Relaxed point defects in Sn3SbSe6 (P21/m)

Each is one defect in a periodic cell, named by the atoms that it adds and removes. Nearby atoms may have rearranged, and its site needn't be the most stable one. Unless it was free, the lattice is the bulk crystal's, which may come from another functional.

One Se vacancy (Sb6Se35Sn18), relaxed in r2SCAN+rVV10:
59
Lattice="9.7569 0 0.0463 0 11.7946 0 -0.0062 23.5892 14.2317" pbc="T T T"
Se 6.439 0.983 0.137
Se 6.502 4.901 0.239
Se 6.502 8.86 0.239
Sn 1.521 4.895 0.689
Sn 1.521 8.866 0.689
Sn 1.511 12.777 0.705
Se 9.569 2.93 1.655
Se 9.617 6.88 1.67
Se 9.569 10.831 1.655
Sn 4.497 6.88 2.267
Sn 4.519 10.82 2.309
Sn 4.519 14.735 2.309
Se 2.731 8.855 3.061
Se 2.726 12.777 3.1
Se 2.731 16.7 3.061
Se 7.884 8.837 4.086
Se 7.884 16.718 4.086
Se 7.834 12.777 4.42
Sb 9.471 18.675 4.917
Sb 9.551 10.848 5.23
Sb 9.551 14.707 5.23
Se 4.841 10.764 5.36
Se 4.841 14.791 5.36
Se 4.722 18.675 5.457
Sn 6.397 16.725 6.382
Sn 6.397 20.625 6.382
Sn 6.208 12.777 6.688
Se 1.358 12.777 6.759
Se 1.79 16.655 6.91
Se 1.79 20.695 6.91
Se 8.335 18.675 7.312
Se 8.279 14.922 7.507
Se 8.279 22.427 7.507
Sn 3.514 14.624 7.915
Sn 3.497 18.675 7.91
Sn 3.514 22.726 7.915
Se 5.107 16.726 8.834
Se 5.107 20.624 8.834
Sb 0.313 16.709 9.122
Sb 0.313 20.641 9.122
Sb 0.161 24.572 9.169
Se 2.01 18.675 10.147
Se 1.711 22.64 10.21
Se 1.711 26.504 10.21
Se 6.978 22.588 11.135
Se 6.978 26.557 11.135
Se 6.984 18.675 11.21
Sn 5.19 20.632 11.931
Sn 5.217 24.572 11.89
Sn 5.19 28.512 11.931
Se 0.056 24.572 12.608
Se 0.076 28.538 12.625
Se 0.076 32.401 12.625
Sn 8.172 22.602 13.552
Sn 8.172 26.542 13.552
Sn 8.145 30.469 13.599
Se 3.142 26.525 13.991
Se 3.171 30.469 14.011
Se 3.142 34.413 13.991
